Relaxed crystal structures

FePt5 (Cmmm), relaxed in r2SCAN:
{"group": "Cmmm", "cell": {"a": 3.888, "b": 11.696, "c": 3.931}, "sites": [["Fe", "2a", 0, 0, 0], ["Pt", "2c", 0.5, 0, 0.5], ["Pt", "4i", 0, 0.3404, 0], ["Pt", "4j", 0, 0.1645, 0.5]]}
